Relaxed structures from a DFT study of interstitial H in amorphous InGaZnO4 of low density (5.53 g/cm³)

They can include metastable forms and reference structures, such as a clean host or a free molecule. Learned potentials proposed many of the starting structures, and made any amorphous part.

A periodic cell (Ga24HIn24O96Zn24, charge +1), relaxed in HSE06:
169
Lattice="13.157 0 0 0 13.157 0 0 0 13.157" pbc="T T T"
O 0.296 9.674 0.009
O 10.502 9.837 0.129
O 8.874 4.901 0.34
In 4.836 8.46 0.413
Zn 3.611 12.955 0.351
Zn 0.429 13.118 0.37
O 6.531 1.712 0.618
Zn 5.041 2.887 0.618
O 2.6 4.773 0.554
Ga 9.49 13.085 0.618
O 3.432 1.692 0.69
In 7.998 3.105 0.701
O 10.827 6.901 0.848
In 2.247 10.257 0.799
Zn 9.481 8.35 1.006
In 6.254 11.489 0.98
In 6.883 6.205 1.133
Ga 12.048 10.274 1.089
O 0.745 6.42 1.523
O 3.161 8.546 1.536
O 4.075 11.494 1.522
O 12.45 12.015 1.536
O 5.888 4.398 1.673
In 10.548 4.842 1.668
Ga 0.068 2.505 1.804
O 11.516 2.959 1.986
Zn 12.33 7.253 2.242
O 5.85 7.803 2.195
O 9.754 0.253 2.331
O 1.004 0.97 2.348
Ga 1.997 5.328 2.259
Zn 2.687 2.014 2.459
O 11.915 9.15 2.581
O 1.367 3.589 2.694
O 8.9 3.568 2.678
O 8.152 6.339 2.703
O 1.483 10.762 2.668
O 9.058 8.986 2.831
O 6.769 11.08 2.847
Zn 10.113 2.046 2.936
O 3.547 5.827 3.141
Ga 4.894 4.561 3.24
O 4.184 2.87 3.348
O 11.557 5.705 3.286
In 4.009 8.029 3.37
Zn 3.574 11.831 3.416
In 0.328 12.401 3.366
In 7.428 8.098 3.707
Ga 10.548 9.418 3.808
O 4.841 0.124 3.941
O 1.991 7.955 4.141
Zn 9.603 12.609 4.052
In 8.101 4.953 4.193
Ga 1.768 9.799 4.216
Ga 6.38 12.233 4.153
O 3.615 10.041 4.319
O 2.096 12.495 4.614
Ga 12.328 4.941 4.743
O 5.944 4.973 4.703
O 10.257 10.985 4.743
O 7.849 13.143 4.739
O 10.055 1.535 4.817
Ga 4.538 1.737 4.771
Zn 1.479 3.305 4.821
O 12.306 0 4.901
O 12.66 3.093 4.948
O 5.615 8.236 4.854
O 1.049 5.23 4.992
O 0.357 10.346 5.197
O 8.188 6.826 5.328
O 10.97 8.474 5.344
O 2.757 1.986 5.474
Ga 11.707 1.646 5.567
Ga 1.902 6.791 5.551
In 8.17 1.752 5.693
O 6.094 11.311 5.693
O 5.934 2.16 5.833
Zn 5.476 6.589 5.788
Zn 4.897 9.883 5.77
O 8.262 3.789 5.877
Ga 2.192 0.326 6.103
Zn 12.693 8.892 6.115
O 11.517 5.653 6.212
Zn 12.715 11.774 6.22
O 3.559 6.524 6.302
In 9.915 7.009 6.425
Zn 10.068 10.357 6.546
O 0.723 7.575 6.714
In 6.396 3.922 6.818
Zn 7.107 12.261 6.927
O 0.613 0.1 7.173
H 12.996 0.75 7.255
O 11.673 1.546 7.406
O 8.169 0.799 7.539
O 11.876 10.547 7.54
O 5.944 5.828 7.593
O 3.124 0.007 7.668
In 13.012 5.959 7.719
O 9.619 8.77 7.72
O 4.397 10.222 7.665
O 8.575 11.181 7.704
O 6.866 8.477 8.036
O 8.979 5.96 8.138
In 3.624 6.043 8.305
Ga 4.339 11.951 8.329
O 5.944 12.812 8.435
O 1.639 5.529 8.519
Ga 7.333 6.7 8.484
O 6.655 3.021 8.64
Ga 8.245 9.634 8.632
Zn 9.255 12.781 8.624
Ga 12.167 2.699 8.743
O 11.587 7.13 8.66
O 0.849 2.53 8.755
O 11.757 4.479 8.764
Ga 5.229 9.059 8.792
Zn 11.23 8.961 8.852
Ga 6.903 1.199 8.97
In 1.655 0.676 9.131
Ga 10.496 5.743 9.181
Zn 12.311 11.516 9.225
O 3.927 4.316 9.351
O 4.01 7.818 9.403
Zn 1.948 3.934 9.55
O 10.622 12.323 9.825
O 0.647 12.307 9.996
O 3.707 11.785 10.092
O 8.283 0.622 10.236
O 6.096 9.874 10.155
O 7.184 6.886 10.3
In 5.551 3.561 10.376
O 8.849 9.684 10.404
O 11.578 2.268 10.47
O 1.467 9.304 10.519
O 11.828 9.841 10.478
O 5.797 1.465 10.579
Zn 4.272 0.363 10.842
O 2.718 1.438 10.755
Ga 2.921 8.249 10.864
Zn 1.938 11.247 10.92
O 10.098 5.954 10.953
In 10.222 0.918 11.076
O 1.127 4.075 11.367
In 7.318 8.716 11.446
Zn 4.972 10.812 11.416
Ga 13.106 8.968 11.497
In 10.235 10.852 11.479
In 8.176 5.628 11.63
O 7.11 3.924 11.691
O 2.675 6.638 11.714
O 12.767 7.179 11.696
Zn 12.521 3.207 11.844
In 7.098 0.661 12.054
O 4.29 3.746 12.101
O 3.624 9.473 12.089
Ga 11.26 6.321 12.318
In 2.341 2.699 12.357
O 5.265 12.541 12.382
O 10.744 12.612 12.498
Ga 3.892 5.491 12.557
In 0.919 5.793 12.648
O 9.138 1.588 12.837
O 5.331 6.561 12.833
O 1.952 12.067 12.805
O 12.049 4.754 12.925
O 8.081 7.473 12.939
O 6.25 9.795 12.905
O 0.378 1.982 13.146
O 7.982 12.209 13.135

A periodic cell (Ga24HIn24O96Zn24, charge +1), relaxed in r2SCAN:
169
Lattice="13.157 0 0 0 13.157 0 0 0 13.157" pbc="T T T"
O 0.262 9.693 0.003
O 10.456 9.835 0.105
Zn 3.613 12.919 0.34
O 8.796 4.85 0.37
In 4.871 8.437 0.42
Zn 0.442 13.072 0.449
Ga 9.456 13.098 0.502
Zn 4.976 2.847 0.644
O 2.576 4.779 0.648
O 3.379 1.641 0.685
O 6.451 1.629 0.654
In 7.902 3.059 0.824
In 2.248 10.198 0.771
O 10.775 6.862 0.898
In 6.283 11.521 0.943
Zn 9.445 8.323 0.956
In 6.929 6.168 1.132
Ga 12.001 10.216 1.085
O 3.185 8.52 1.55
O 4.174 11.482 1.534
O 0.704 6.396 1.617
O 12.312 11.989 1.631
O 5.926 4.344 1.667
In 10.516 4.718 1.664
Ga 0.05 2.428 1.798
O 11.475 2.793 1.992
H 11.026 12.687 2.079
O 5.896 7.783 2.221
O 10.087 13.108 2.241
O 0.972 0.86 2.319
Zn 12.25 7.154 2.303
Ga 1.93 5.289 2.402
Zn 2.659 1.945 2.471
O 11.913 9.084 2.565
O 1.517 10.774 2.649
O 8.901 3.415 2.726
O 1.33 3.489 2.709
O 8.205 6.263 2.719
O 9.018 8.968 2.77
O 7.16 11.482 2.774
Zn 10.192 1.92 3.122
Ga 4.905 4.569 3.223
O 3.558 5.832 3.155
O 4.177 2.879 3.275
O 11.5 5.555 3.314
In 4.045 8.017 3.39
Zn 3.571 11.873 3.37
In 0.311 12.335 3.479
Zn 8.975 12.022 3.584
In 7.47 8.003 3.746
Ga 10.529 9.316 3.772
O 4.801 0.194 3.894
Ga 6.406 12.515 4.111
In 8.152 4.901 4.229
O 2.04 8.008 4.163
Ga 1.849 9.845 4.231
O 7.928 0.363 4.281
O 3.707 10.099 4.298
O 10.076 10.895 4.607
O 2.157 12.559 4.564
O 5.953 4.988 4.694
O 1.083 5.255 4.723
Ga 4.56 1.817 4.751
Ga 12.328 4.82 4.771
Zn 1.52 3.288 4.854
O 5.652 8.258 4.893
O 12.186 13.057 4.932
O 10.248 1.875 4.984
O 0.426 10.434 5.199
O 12.789 3.042 5.25
O 11.058 8.416 5.282
O 8.233 6.809 5.354
O 2.835 2.048 5.488
Ga 1.876 6.773 5.506
O 6.335 11.406 5.558
In 8.311 1.807 5.67
Zn 5.054 10.004 5.703
Ga 11.841 1.509 5.831
O 5.983 2.159 5.795
Zn 5.43 6.587 5.786
O 8.275 3.849 5.969
Ga 2.217 0.379 6.078
Zn 12.743 8.943 6.066
O 11.56 5.622 6.215
O 3.519 6.449 6.278
In 9.976 7.008 6.438
Zn 12.895 11.884 6.37
Zn 10.124 10.444 6.463
O 0.693 7.544 6.671
In 6.373 3.923 6.823
O 0.614 0.351 6.993
Zn 7.158 12.212 7.032
O 8.151 0.795 7.473
O 11.918 10.561 7.492
O 11.214 1.44 7.635
O 5.913 5.864 7.596
O 9.685 8.824 7.633
O 4.515 10.282 7.587
O 3.155 0.04 7.652
O 8.74 11.283 7.68
In 12.992 5.942 7.756
O 6.922 8.54 8.039
O 8.976 6.007 8.147
Zn 9.717 13.149 8.242
In 3.614 6.052 8.315
Ga 4.329 11.979 8.334
Ga 7.325 6.736 8.469
O 5.972 12.774 8.461
O 6.635 3.018 8.644
O 1.612 5.614 8.62
Ga 8.345 9.71 8.565
O 0.699 2.637 8.742
O 11.57 7.146 8.675
Ga 12.016 2.675 8.775
O 11.683 4.483 8.783
Zn 11.274 8.994 8.794
Ga 5.253 9.093 8.767
In 1.505 0.745 8.954
Ga 6.907 1.192 8.957
Ga 10.464 5.77 9.22
Zn 12.266 11.546 9.216
O 3.851 4.292 9.343
O 4.002 7.862 9.379
Zn 1.859 3.963 9.584
O 10.576 12.363 9.755
O 0.643 12.309 9.902
O 3.682 11.742 10.082
O 6.054 9.865 10.192
O 8.228 0.761 10.263
O 7.135 6.843 10.293
In 5.479 3.545 10.366
O 8.854 9.655 10.361
O 5.673 1.444 10.525
O 11.513 2.315 10.537
O 1.459 9.302 10.54
O 11.822 9.857 10.456
O 2.59 1.438 10.665
Zn 4.14 0.365 10.796
Ga 2.925 8.244 10.875
Zn 1.896 11.272 10.881
In 10.155 0.933 11.038
O 10.065 5.949 10.995
O 1.074 4.095 11.417
In 7.313 8.692 11.411
Zn 4.942 10.816 11.419
In 10.195 10.868 11.426
Ga 13.079 8.957 11.488
In 8.125 5.547 11.615
O 7.05 3.839 11.701
O 12.741 7.167 11.749
O 2.674 6.643 11.758
Zn 12.482 3.206 11.892
In 7.011 0.721 12.008
O 4.231 3.72 12.13
O 3.623 9.466 12.123
In 2.291 2.653 12.331
O 5.229 12.54 12.35
Ga 11.229 6.303 12.366
O 10.766 12.621 12.45
Ga 3.863 5.471 12.632
In 0.914 5.797 12.734
O 1.934 12.037 12.82
O 9.125 1.617 12.911
O 5.337 6.516 12.859
O 8.079 7.441 12.911
O 6.296 9.782 12.939
O 11.995 4.724 13.007
O 7.983 12.213 13.027
O 0.346 1.932 13.139

A periodic cell (Ga24HIn24O96Zn24, charge +1), relaxed in HSE06:
169
Lattice="13.157 0 0 0 13.157 0 0 0 13.157" pbc="T T T"
O 0.261 9.704 0.007
O 10.46 9.838 0.102
O 8.82 4.848 0.358
In 4.854 8.441 0.425
Zn 3.619 12.931 0.352
Zn 0.455 13.085 0.464
Ga 9.44 13.099 0.5
O 6.468 1.675 0.621
Zn 4.986 2.875 0.612
O 2.582 4.781 0.608
O 3.384 1.663 0.676
In 7.931 3.068 0.792
In 2.236 10.21 0.786
O 10.776 6.847 0.883
Zn 9.452 8.316 0.954
In 6.27 11.506 0.961
In 6.897 6.171 1.117
Ga 12 10.226 1.087
O 0.719 6.395 1.582
O 3.19 8.557 1.566
O 4.18 11.505 1.55
O 12.321 11.996 1.634
O 5.901 4.365 1.658
In 10.525 4.722 1.661
Ga 0.059 2.45 1.8
O 11.485 2.811 1.993
H 11.006 12.699 2.084
O 5.873 7.777 2.215
O 10.078 13.111 2.233
O 0.975 0.884 2.326
Ga 1.956 5.291 2.339
Zn 12.261 7.149 2.276
Zn 2.665 1.985 2.459
O 11.889 9.08 2.554
O 8.9 3.43 2.705
O 1.331 3.522 2.709
O 8.16 6.245 2.702
O 1.51 10.78 2.659
O 9.004 8.942 2.775
O 7.14 11.502 2.786
Zn 10.186 1.944 3.111
O 3.545 5.834 3.146
Ga 4.897 4.578 3.219
O 4.169 2.896 3.305
O 11.52 5.553 3.303
In 4.04 8.021 3.393
Zn 3.579 11.877 3.392
In 0.326 12.356 3.474
Zn 8.961 12.04 3.593
In 7.454 7.978 3.726
Ga 10.511 9.321 3.762
O 4.794 0.209 3.924
Ga 6.392 12.524 4.129
In 8.122 4.889 4.206
O 2.054 8.009 4.187
Ga 1.855 9.848 4.233
O 7.907 0.368 4.303
O 3.707 10.096 4.304
O 10.06 10.893 4.596
O 2.15 12.549 4.577
O 5.949 4.993 4.68
Ga 4.548 1.832 4.774
Ga 12.322 4.837 4.783
O 1.061 5.25 4.832
Zn 1.504 3.305 4.895
O 5.653 8.247 4.878
O 12.219 13.067 4.934
O 10.221 1.838 4.97
O 12.755 3.045 5.239
O 0.433 10.418 5.199
O 8.237 6.795 5.319
O 11.029 8.443 5.291
O 2.818 2.04 5.498
Ga 1.882 6.778 5.533
O 6.318 11.421 5.574
In 8.301 1.799 5.684
Zn 5.062 9.995 5.704
Ga 11.817 1.512 5.81
O 5.967 2.183 5.814
Zn 5.435 6.579 5.789
O 8.265 3.837 5.937
Zn 12.743 8.931 6.046
Ga 2.224 0.368 6.091
O 11.544 5.66 6.212
O 3.53 6.469 6.298
In 9.95 7.009 6.414
Zn 12.918 11.867 6.361
Zn 10.138 10.412 6.454
O 0.692 7.553 6.686
In 6.397 3.923 6.839
O 0.643 0.303 7.024
Zn 7.166 12.195 7.052
O 8.158 0.789 7.481
O 11.922 10.559 7.5
O 11.221 1.432 7.616
O 5.946 5.855 7.593
O 4.53 10.272 7.597
O 3.175 0.037 7.659
In 12.985 5.945 7.744
O 9.705 8.795 7.653
O 8.753 11.257 7.67
O 8.994 6.021 8.142
O 6.935 8.542 8.062
Zn 9.738 13.138 8.223
In 3.602 6.05 8.317
Ga 4.339 11.969 8.335
O 1.614 5.554 8.542
Ga 7.34 6.737 8.478
O 5.979 12.768 8.477
O 6.646 3.007 8.647
Ga 8.374 9.695 8.572
O 11.674 4.464 8.741
O 11.624 7.128 8.749
O 0.691 2.595 8.76
Ga 12.013 2.659 8.771
Zn 11.324 8.976 8.775
Ga 5.256 9.081 8.776
In 1.515 0.72 8.96
Ga 6.918 1.184 8.967
Ga 10.48 5.761 9.21
Zn 12.266 11.545 9.228
O 3.873 4.308 9.341
O 3.99 7.856 9.37
Zn 1.864 3.939 9.556
O 10.574 12.367 9.758
O 0.645 12.307 9.916
O 3.686 11.74 10.08
O 6.022 9.83 10.223
O 8.219 0.761 10.29
O 7.166 6.857 10.296
In 5.494 3.546 10.355
O 8.827 9.681 10.379
O 5.682 1.454 10.53
O 11.49 2.31 10.531
O 1.457 9.3 10.549
O 11.823 9.849 10.461
O 2.595 1.427 10.664
Zn 4.154 0.365 10.778
Ga 2.924 8.249 10.871
Zn 1.9 11.273 10.887
In 10.144 0.925 11.038
O 10.079 5.92 10.988
O 1.087 4.083 11.403
In 7.304 8.695 11.422
Zn 4.927 10.815 11.434
In 10.207 10.852 11.418
Ga 13.081 8.958 11.498
In 8.145 5.566 11.618
O 7.038 3.894 11.691
O 2.663 6.64 11.731
O 12.744 7.173 11.769
Zn 12.492 3.19 11.88
In 6.995 0.707 12.014
O 4.228 3.728 12.101
O 3.61 9.457 12.132
In 2.3 2.648 12.312
Ga 11.236 6.287 12.356
O 5.221 12.542 12.354
O 10.723 12.604 12.437
Ga 3.86 5.475 12.588
In 0.913 5.785 12.703
O 1.942 12.037 12.838
O 9.143 1.618 12.913
O 5.312 6.536 12.855
O 8.063 7.438 12.912
O 12.015 4.72 12.991
O 6.285 9.776 12.959
O 0.362 1.944 13.147
O 7.945 12.239 13.066

A periodic cell (Ga24HIn24O96Zn24, charge -1), relaxed in r2SCAN:
169
Lattice="13.157 0 0 0 13.157 0 0 0 13.157" pbc="T T T"
O 0.37 1.946 0.041
O 10.528 9.801 0.035
O 7.884 12.258 0.214
O 8.807 4.916 0.357
In 4.8 8.398 0.372
Zn 3.611 12.927 0.443
Zn 0.462 13.11 0.46
O 2.603 4.744 0.575
O 6.465 1.701 0.707
Ga 9.451 13.137 0.744
In 7.928 3.116 0.837
O 10.842 6.911 0.798
In 2.231 10.201 0.803
O 3.286 1.608 0.858
Zn 4.927 2.786 0.882
Zn 9.499 8.351 0.939
Ga 12.035 10.249 1.041
In 6.962 6.253 1.119
In 6.239 11.367 1.119
O 3.121 8.459 1.522
O 12.44 11.972 1.536
In 10.55 4.843 1.619
O 0.74 6.356 1.57
O 4.107 11.426 1.578
O 6.035 4.447 1.664
Ga 0.066 2.472 1.874
O 11.505 2.95 1.881
Zn 12.331 7.247 2.231
O 5.817 7.794 2.16
Ga 2.007 5.249 2.287
O 9.837 0.332 2.436
O 0.911 0.912 2.456
O 11.953 9.135 2.546
O 8.18 6.458 2.731
O 9.107 9.004 2.729
O 1.466 10.676 2.674
Zn 2.66 1.917 2.783
O 1.378 3.537 2.789
O 8.958 3.587 2.754
O 4.552 2.761 2.999
O 6.751 10.648 2.971
Zn 10.291 2.134 3.133
Ga 4.995 4.543 3.219
O 3.571 5.734 3.165
O 11.489 5.761 3.26
In 3.99 7.957 3.369
In 0.282 12.281 3.436
Zn 3.622 11.789 3.477
In 7.375 8.312 3.64
Ga 10.568 9.359 3.771
O 5.135 13.044 3.86
O 1.965 7.861 4.14
In 8.141 5.049 4.203
Ga 1.759 9.718 4.226
Ga 6.632 11.95 4.234
Zn 9.915 12.674 4.192
O 3.603 9.985 4.34
Ga 4.897 1.611 4.466
O 2.124 12.43 4.614
O 12.278 3.102 4.727
Ga 12.163 4.936 4.734
O 5.966 4.952 4.736
O 10.177 10.882 4.706
O 5.564 8.216 4.841
O 7.993 13.004 4.841
O 10.216 1.418 4.945
O 3.096 1.888 4.896
Zn 1.173 3.182 4.973
O 12.213 12.901 5.013
O 0.904 5.15 5.165
O 0.353 10.299 5.196
O 8.077 6.933 5.344
O 11.01 8.375 5.268
Ga 1.861 6.715 5.579
In 8.303 1.746 5.666
O 6.136 2.132 5.665
Ga 11.981 1.507 5.774
Zn 5.51 6.592 5.798
Zn 4.896 9.87 5.781
O 6.359 11.044 5.791
Ga 2.206 0.568 5.889
O 8.359 3.832 5.871
O 0.756 1.663 6.136
O 11.397 5.646 6.226
Zn 12.659 8.862 6.154
O 3.546 6.469 6.291
In 9.84 7.043 6.403
Zn 12.995 11.728 6.392
Zn 10.125 10.395 6.53
O 0.709 7.548 6.744
In 6.469 3.899 6.779
Zn 7.241 12.273 6.948
O 11.897 10.374 7.542
O 2.938 0.083 7.57
O 8.22 0.872 7.577
O 11.293 1.407 7.585
O 5.927 5.824 7.599
O 4.316 10.294 7.635
H 0.373 12.563 7.636
In 12.971 5.87 7.667
O 9.603 8.776 7.686
O 8.775 11.314 7.725
O 6.852 8.57 8.047
O 8.919 5.974 8.133
Zn 9.786 0.003 8.261
In 3.609 6.01 8.312
Ga 4.238 12.058 8.257
O 5.881 12.866 8.277
O 1.607 5.459 8.509
Ga 7.292 6.767 8.473
O 6.544 2.961 8.601
Ga 8.289 9.748 8.57
O 11.674 4.41 8.722
O 11.59 7.08 8.68
Ga 12.002 2.599 8.811
Zn 11.247 8.914 8.814
Ga 5.186 9.147 8.768
O 0.68 2.504 8.894
Ga 6.91 1.144 8.998
In 1.527 0.664 9.105
Ga 10.453 5.713 9.145
Zn 12.342 11.527 9.149
O 3.997 7.842 9.366
O 3.852 4.349 9.492
Zn 1.865 3.901 9.609
O 10.667 12.396 9.778
O 3.646 11.827 10.035
O 0.585 12.326 10.13
O 6.016 9.927 10.175
O 8.181 0.608 10.342
O 7.131 6.906 10.292
In 5.505 3.503 10.399
O 8.819 9.722 10.366
O 11.828 9.84 10.434
O 1.467 9.3 10.486
O 5.724 1.41 10.572
O 11.438 2.314 10.573
O 2.642 1.464 10.733
Ga 2.914 8.231 10.846
Zn 4.172 0.369 10.887
O 10.066 5.949 10.926
Zn 1.922 11.248 10.946
In 10.097 0.914 11.125
O 1.104 4.043 11.431
In 7.29 8.744 11.403
Zn 4.921 10.85 11.442
In 10.24 10.886 11.4
Ga 13.094 8.961 11.454
O 7.132 3.863 11.618
In 8.133 5.604 11.599
O 2.699 6.62 11.73
O 12.787 7.16 11.656
Zn 12.499 3.16 11.909
In 7.015 0.667 12.14
O 3.589 9.475 12.086
O 4.311 3.637 12.216
Ga 11.256 6.325 12.262
In 2.33 2.647 12.436
O 5.188 12.539 12.408
O 10.608 12.598 12.537
Ga 3.916 5.416 12.554
In 0.919 5.781 12.672
O 5.353 6.511 12.793
O 9.069 1.605 12.938
O 12.022 4.761 12.914
O 8.104 7.501 12.885
O 6.221 9.777 12.911
O 1.965 12.038 12.854
O 0.297 9.633 13.137

A periodic cell (Ga24HIn24O96Zn24, charge -1), relaxed in HSE06:
169
Lattice="13.157 0 0 0 13.157 0 0 0 13.157" pbc="T T T"
O 0.378 1.947 0.036
O 10.526 9.811 0.048
O 7.853 12.287 0.211
O 8.812 4.904 0.349
In 4.8 8.414 0.38
Zn 3.612 12.935 0.432
Zn 0.469 13.111 0.46
O 2.605 4.758 0.574
O 6.471 1.736 0.675
Ga 9.427 13.143 0.729
O 3.292 1.625 0.838
In 7.941 3.118 0.828
O 10.829 6.891 0.795
In 2.224 10.215 0.823
Zn 4.928 2.808 0.865
Zn 9.501 8.349 0.946
In 6.938 6.252 1.107
Ga 12.035 10.251 1.053
In 6.231 11.372 1.112
O 3.139 8.497 1.535
O 12.455 11.969 1.541
In 10.548 4.83 1.62
O 0.742 6.354 1.566
O 4.107 11.446 1.576
O 6.014 4.458 1.65
Ga 0.075 2.476 1.861
O 11.518 2.959 1.895
Zn 12.32 7.233 2.222
O 5.818 7.797 2.163
Ga 2.008 5.252 2.285
O 9.838 0.324 2.414
O 0.922 0.919 2.442
O 11.924 9.125 2.543
O 8.956 3.58 2.741
O 8.142 6.412 2.721
O 1.458 10.676 2.69
Zn 2.667 1.944 2.769
O 1.377 3.541 2.773
O 9.089 8.965 2.756
O 4.549 2.774 3.007
O 6.76 10.709 2.952
Zn 10.285 2.119 3.119
Ga 4.991 4.553 3.21
O 3.571 5.744 3.16
O 11.479 5.747 3.261
In 4.001 7.97 3.367
In 0.304 12.303 3.429
Zn 3.646 11.801 3.486
In 7.382 8.233 3.651
Ga 10.553 9.361 3.777
O 5.128 13.079 3.869
In 8.135 5.021 4.197
O 2.005 7.877 4.168
Ga 1.789 9.733 4.239
Ga 6.625 11.986 4.224
Zn 9.887 12.672 4.172
O 3.629 9.994 4.335
Ga 4.893 1.638 4.479
O 2.132 12.444 4.61
O 5.971 4.949 4.722
Ga 12.169 4.94 4.736
O 10.184 10.889 4.702
O 12.283 3.113 4.759
O 5.575 8.19 4.843
O 7.989 13.032 4.821
O 10.219 1.413 4.94
O 3.094 1.905 4.909
Zn 1.172 3.186 4.99
O 12.24 12.905 4.998
O 0.911 5.158 5.128
O 0.403 10.285 5.237
O 8.123 6.904 5.318
O 11 8.403 5.291
Ga 1.861 6.709 5.58
In 8.313 1.738 5.678
O 6.142 2.15 5.668
Ga 11.984 1.502 5.771
Zn 5.466 6.558 5.797
Zn 4.923 9.864 5.776
O 6.338 11.088 5.778
Ga 2.211 0.577 5.889
O 8.357 3.817 5.86
O 0.757 1.658 6.142
O 11.418 5.672 6.226
Zn 12.675 8.86 6.157
O 3.533 6.444 6.315
In 9.849 7.041 6.401
Zn 12.999 11.727 6.385
Zn 10.136 10.37 6.526
O 0.707 7.526 6.745
In 6.488 3.896 6.787
Zn 7.232 12.263 6.968
O 11.901 10.367 7.55
O 2.925 0.066 7.572
O 8.213 0.86 7.577
O 11.287 1.403 7.578
O 5.954 5.814 7.592
O 4.337 10.282 7.638
In 12.963 5.876 7.686
O 9.615 8.757 7.705
O 8.773 11.292 7.716
H 0.344 12.58 7.651
O 8.932 5.983 8.132
O 6.862 8.569 8.062
In 3.582 6.007 8.326
Ga 4.234 12.045 8.252
O 5.869 12.867 8.29
Zn 9.787 13.149 8.254
O 1.595 5.438 8.497
Ga 7.301 6.764 8.474
O 6.542 2.957 8.596
Ga 8.307 9.734 8.579
O 11.659 4.398 8.706
O 11.61 7.067 8.727
Ga 11.99 2.59 8.809
Zn 11.271 8.906 8.819
Ga 5.188 9.132 8.777
O 0.664 2.482 8.906
Ga 6.906 1.148 8.998
In 1.526 0.658 9.102
Ga 10.455 5.705 9.15
Zn 12.336 11.537 9.154
O 3.983 7.835 9.362
O 3.857 4.341 9.465
Zn 1.858 3.885 9.601
O 10.654 12.391 9.784
O 3.647 11.82 10.027
O 0.596 12.323 10.121
O 5.999 9.897 10.194
O 8.173 0.627 10.349
O 7.16 6.918 10.291
In 5.502 3.511 10.386
O 8.802 9.739 10.382
O 1.464 9.291 10.505
O 11.827 9.833 10.454
O 5.723 1.427 10.57
O 11.424 2.302 10.571
O 2.639 1.456 10.727
Zn 4.18 0.369 10.856
O 10.073 5.928 10.932
Ga 2.913 8.228 10.854
Zn 1.922 11.244 10.945
In 10.084 0.909 11.123
O 1.113 4.039 11.435
In 7.287 8.744 11.41
Zn 4.912 10.847 11.445
In 10.245 10.875 11.404
Ga 13.094 8.958 11.474
O 7.111 3.913 11.588
In 8.145 5.616 11.601
O 2.688 6.614 11.721
O 12.789 7.161 11.69
Zn 12.503 3.151 11.9
In 7.001 0.675 12.132
O 3.591 9.464 12.091
O 4.296 3.657 12.193
Ga 11.261 6.308 12.267
In 2.337 2.643 12.418
O 5.181 12.548 12.391
O 10.571 12.59 12.524
Ga 3.907 5.427 12.552
In 0.921 5.772 12.675
O 5.329 6.533 12.804
O 9.07 1.613 12.932
O 12.033 4.753 12.913
O 8.087 7.496 12.889
O 6.222 9.777 12.919
O 1.967 12.029 12.86
O 0.297 9.64 13.15
